Relaxed structures: Fm-3m LiBr(100) on Fm-3m AgCl(100)

1 cell of LiBr(100) on 1 of AgCl(100), with [01-1] along [011]; the film is strained by +1.1% and +1.1% in the plane and −0.5% along its normal. The learned potential PET-MAD placed the film on the substrate, for up to three pairs of terminations. DFT then relaxed up to 6 Å on each side of the interface, with the rest of the substrate held and the rest of the film rigid, and the same atoms of each slab alone.

The interface (8 Ag, 7 Br, 8 Cl and 7 Li atoms), relaxed in r2SCAN+rVV10:
30
Lattice="3.8906 0 0 0 3.8906 0 0 0 51.84" pbc="T T F"
Cl 0.009 0.025 6.753
Ag 1.954 1.965 6.963
Ag 0.022 0.02 9.533
Cl 1.968 1.969 9.662
Cl 0 0 12.381
Ag 1.945 1.945 12.381
Ag 0 0 15.132
Cl 1.945 1.945 15.132
Cl 0 0 17.883
Ag 1.945 1.945 17.883
Ag 0 0 20.634
Cl 1.945 1.945 20.634
Ag 1.915 1.842 23.398
Cl 3.862 3.789 23.379
Ag 3.833 3.675 26.079
Cl 1.89 1.737 26.187
Li 1.891 1.729 28.784
Br 3.835 3.674 28.889
Br 1.889 1.725 31.557
Li 3.833 3.672 31.568
Li 1.889 1.722 34.257
Br 3.834 3.668 34.257
Br 1.889 1.722 36.964
Li 3.834 3.668 36.964
Li 1.889 1.722 39.671
Br 3.834 3.668 39.671
Br 1.889 1.719 42.336
Li 3.847 3.676 42.419
Li 1.892 1.725 44.889
Br 3.836 3.664 45.116

The strained slab of Fm-3m LiBr(100) alone (7 Br and 7 Li atoms), relaxed in r2SCAN+rVV10:
14
Lattice="3.8906 0 0 0 3.8906 0 0 0 30.24" pbc="T T F"
Br 3.836 3.658 6.968
Li 1.89 1.715 7.195
Br 1.889 1.714 9.748
Li 3.834 3.663 9.666
Li 1.889 1.717 12.412
Br 3.834 3.662 12.412
Br 1.889 1.717 15.12
Li 3.834 3.662 15.12
Li 1.889 1.717 17.827
Br 3.834 3.662 17.827
Br 1.889 1.713 20.492
Li 3.846 3.67 20.574
Li 1.891 1.719 23.045
Br 3.836 3.658 23.272
